Relaxed structures from a DFT study of B2 adsorbed on Ru/Si-terminated CsCl-type RuSi(110)

They can include metastable forms and reference structures, such as a clean host or a free molecule. Learned potentials proposed many of the starting structures, and made any amorphous part.

A slab (B2Ru32Si32), relaxed in rev-vdW-DF2 with the first 32 atoms held:
66
Lattice="10.1525 0 0 -3.3842 9.5719 0 0 0 20" pbc="T T F"
Ru 0.846 1.196 6
Si 3.384 1.196 6
Ru 5.922 1.196 6
Si 8.46 1.196 6
Si 0 3.59 6
Ru 2.538 3.59 6
Si 5.076 3.59 6
Ru 7.614 3.59 6
Ru -0.846 5.982 6
Si 1.692 5.982 6
Ru 4.23 5.982 6
Si 6.768 5.982 6
Si -1.692 8.375 6
Ru 0.846 8.375 6
Si 3.384 8.375 6
Ru 5.922 8.375 6
Si 0 0 8.072
Ru 2.538 0 8.072
Si 5.076 0 8.072
Ru 7.614 0 8.072
Ru -0.846 2.393 8.072
Si 1.692 2.393 8.072
Ru 4.23 2.393 8.072
Si 6.768 2.393 8.072
Si -1.692 4.786 8.072
Ru 0.846 4.786 8.072
Si 3.384 4.786 8.072
Ru 5.922 4.786 8.072
Ru -2.538 7.179 8.072
Si 0 7.179 8.072
Ru 2.538 7.179 8.072
Si 5.076 7.179 8.072
Ru 0.871 1.193 10.114
Ru 5.917 1.209 10.088
Ru 2.511 3.604 10.128
Ru 7.623 3.587 10.085
Ru -0.849 5.983 10.129
Ru 4.222 5.987 10.094
Si 6.733 5.967 10.135
Ru 0.884 8.358 10.121
Si 3.412 8.417 10.14
Ru 5.914 8.405 10.055
Si 3.382 1.179 10.198
Si 8.48 1.216 10.166
Si -0.008 3.581 10.158
Si 5.075 3.584 10.17
Si 1.694 5.988 10.185
Si -1.703 8.388 10.192
Ru 7.645 0.055 12.1
Ru -0.799 2.43 12.121
Ru 4.218 2.395 12.127
Ru 5.938 4.756 12.118
Ru 7.406 7.164 12.097
Si 0.047 0.02 12.247
Si 3.447 4.765 12.217
Ru 0.892 4.864 12.223
Ru 2.678 7.158 12.165
Ru -0.81 9.526 12.168
Si 5.215 0.192 12.282
Si 1.707 2.376 12.314
Si 6.8 2.419 12.283
Si 8.408 4.723 12.314
Si -0.522 6.959 12.36
Si 5.035 7.149 12.384
B 0.895 8.189 13.02
B 1.16 6.567 13.371

A slab (B2Ru32Si32), relaxed in rev-vdW-DF2 with the first 32 atoms held:
66
Lattice="10.1525 0 0 -3.3842 9.5719 0 0 0 20" pbc="T T F"
Ru 0.846 1.196 6
Si 3.384 1.196 6
Ru 5.922 1.196 6
Si 8.46 1.196 6
Si 0 3.59 6
Ru 2.538 3.59 6
Si 5.076 3.59 6
Ru 7.614 3.59 6
Ru -0.846 5.982 6
Si 1.692 5.982 6
Ru 4.23 5.982 6
Si 6.768 5.982 6
Si -1.692 8.375 6
Ru 0.846 8.375 6
Si 3.384 8.375 6
Ru 5.922 8.375 6
Si 0 0 8.072
Ru 2.538 0 8.072
Si 5.076 0 8.072
Ru 7.614 0 8.072
Ru -0.846 2.393 8.072
Si 1.692 2.393 8.072
Ru 4.23 2.393 8.072
Si 6.768 2.393 8.072
Si -1.692 4.786 8.072
Ru 0.846 4.786 8.072
Si 3.384 4.786 8.072
Ru 5.922 4.786 8.072
Ru -2.538 7.179 8.072
Si 0 7.179 8.072
Ru 2.538 7.179 8.072
Si 5.076 7.179 8.072
Ru 0.857 1.21 10.073
Ru 5.912 1.183 10.073
Ru 2.53 3.575 10.073
Si 5.056 3.561 10.123
Ru 7.604 3.572 10.075
Ru -0.834 5.998 10.075
Ru 4.218 5.967 10.075
Si -1.672 8.404 10.124
Ru 0.854 8.39 10.073
Ru 5.933 8.392 10.075
Si 3.384 1.196 10.18
Si 8.46 1.196 10.16
Si -0.018 3.602 10.22
Si 1.692 5.982 10.159
Si 6.768 5.982 10.242
Si 3.402 8.363 10.22
Ru 7.546 0.07 12.149
Ru -0.778 2.323 12.149
Ru 4.255 2.426 12.107
Ru 0.935 4.745 12.149
Ru 2.449 7.219 12.149
Ru -0.871 9.538 12.107
Si 5.012 0.044 12.186
Si 1.757 2.348 12.186
Ru 5.901 4.757 12.181
Ru -2.518 7.207 12.181
Si 6.875 2.506 12.28
Si 3.455 4.923 12.28
Si -0.071 7.042 12.28
Si 6.662 9.459 12.28
Si -1.172 4.417 13.187
Si 4.555 7.547 13.187
B 7.424 5.518 13.498
B 6.112 6.446 13.498
